Relaxed surfaces of FeCoV2 (Fm-3m)

Miller indices refer to the conventional cell with roughly a = 5.8 Å. A slab's termination, or an adsorbate's site, needn't be the most stable one. Unless it was free, the lattice is the bulk crystal's, which may come from another functional.

A (110) slab (6 Co, 6 Fe and 12 V atoms, net moment 10.4 μB), relaxed in r2SCAN+rVV10:
24
Lattice="4.0649 0 0 0 5.7486 0 0 0 24.7222" pbc="T T F"
V 2.032 1.443 7.196
V 2.032 4.306 7.196
Fe 0 0 7.417
Co 0 2.874 7.436
Fe 2.032 2.874 9.24
Co 2.032 0 9.275
V 0 1.433 9.318
V 0 4.316 9.318
Fe 0 0 11.328
Co 0 2.874 11.342
V 2.032 1.438 11.353
V 2.032 4.311 11.353
Co 2.032 0 13.38
V 0 1.437 13.369
Fe 2.032 2.874 13.395
V 0 4.312 13.369
V 2.032 1.441 15.404
Co 0 2.874 15.447
V 2.032 4.307 15.404
Fe 0 0 15.482
Co 2.032 0 17.286
Fe 2.032 2.874 17.305
V 0 1.432 17.527
V 0 4.317 17.527

A (111) slab (4 Co, 4 Fe and 8 V atoms, net moment 7.8 μB), relaxed in r2SCAN+rVV10 with the first 6 atoms held:
16
Lattice="4.0649 0 0 -2.0324 3.5203 0 0 0 27.0062" pbc="T T F"
V 0 0 11.429
Fe 0 2.347 12.258
V 2.032 1.173 13.088
Co 0 0 13.918
V 0 2.347 14.748
Fe 2.032 1.173 15.577
Co 0 2.347 7.456
V 2.032 1.173 8.069
Fe 0 0 8.859
V 0 2.347 9.767
Co 2.032 1.173 10.589
V 0 0 16.382
Co 0 2.347 17.243
V 2.032 1.173 18.093
Fe 0 0 18.795
V 0 2.347 19.685

A (331) slab (16 Co, 16 Fe and 32 V atoms, net moment 25.1 μB), relaxed in r2SCAN+rVV10:
64
Lattice="4.0649 0 0 0 17.7185 0 0 0 25.1106" pbc="T T F"
Co 0 2.603 7.507
V 2.032 1.327 7.562
V 0 10.41 7.638
Fe 2.032 8.917 8.074
Fe 0 17.664 8.119
V 0 7.497 8.211
V 2.032 16.247 8.202
Co 2.032 6.145 8.731
V 0 4.73 8.76
V 2.032 13.463 8.817
Co 0 14.897 8.785
Fe 2.032 3.317 9.077
Fe 0 12.13 9.371
V 2.032 10.788 9.541
V 0 1.867 9.647
Co 2.032 0.429 9.916
Co 0 9.35 9.894
V 2.032 7.956 10.257
V 0 16.762 10.258
Fe 0 6.51 10.521
Fe 2.032 15.398 10.513
V 2.032 5.099 10.852
V 0 13.996 10.964
Co 0 3.774 11.171
Co 2.032 12.628 11.206
V 2.032 2.325 11.579
V 0 11.185 11.593
Fe 2.032 9.893 11.84
Fe 0 0.827 11.938
V 0 8.398 12.209
V 2.032 17.244 12.249
Co 2.032 6.986 12.527
Co 0 15.862 12.584
V 0 5.604 12.862
V 2.032 14.449 12.902
Fe 2.032 4.302 13.173
Fe 0 12.954 13.27
V 0 2.804 13.532
V 2.032 11.662 13.518
Co 2.032 1.355 13.939
Co 0 10.219 13.904
V 2.032 8.852 14.147
V 0 0.03 14.259
Fe 0 7.449 14.598
Fe 2.032 16.338 14.589
V 2.032 6.086 14.852
V 0 14.892 14.853
Co 0 4.7 15.194
Co 2.032 13.497 15.216
V 2.032 3.262 15.464
V 0 12.059 15.569
Fe 2.032 10.718 15.74
Fe 0 1.812 16.034
Co 2.032 7.95 16.326
V 0 9.384 16.294
V 2.032 0.399 16.35
Co 0 16.703 16.38
V 0 6.6 16.909
V 2.032 15.351 16.899
Fe 2.032 5.184 16.992
Fe 0 13.93 17.037
V 0 3.802 17.548
V 2.032 12.438 17.473
Co 2.032 2.527 17.604

A (211) slab (9 Co, 9 Fe and 18 V atoms, net moment 15.4 μB), relaxed in r2SCAN+rVV10:
36
Lattice="4.0649 0 0 0 9.9569 0 0 0 23.9475" pbc="T T F"
V 0 2.551 7.312
V 0 7.468 7.288
Fe 0 0.057 7.419
Co 0 5.056 7.467
V 2.032 4.194 8.398
V 2.032 9.138 8.397
Co 2.032 1.694 8.452
Fe 2.032 6.68 8.459
V 0 0.809 9.612
Fe 0 3.244 9.587
V 0 5.784 9.647
Co 0 8.263 9.634
Fe 2.032 9.943 10.723
V 2.032 2.502 10.814
Co 2.032 4.967 10.781
V 2.032 7.465 10.811
Co 0 1.659 11.974
V 0 4.143 11.97
Fe 0 6.638 11.974
V 0 9.133 11.977
V 2.032 0.817 13.134
V 2.032 5.811 13.137
Fe 2.032 3.333 13.224
Co 2.032 8.309 13.166
V 0 2.51 14.336
Co 0 5.013 14.314
V 0 7.492 14.301
Fe 0 0.075 14.36
Co 2.032 1.625 15.495
Fe 2.032 6.596 15.489
V 2.032 9.082 15.55
V 2.032 4.138 15.551
Fe 0 3.262 16.529
Co 0 8.22 16.481
V 0 0.768 16.635
V 0 5.808 16.659
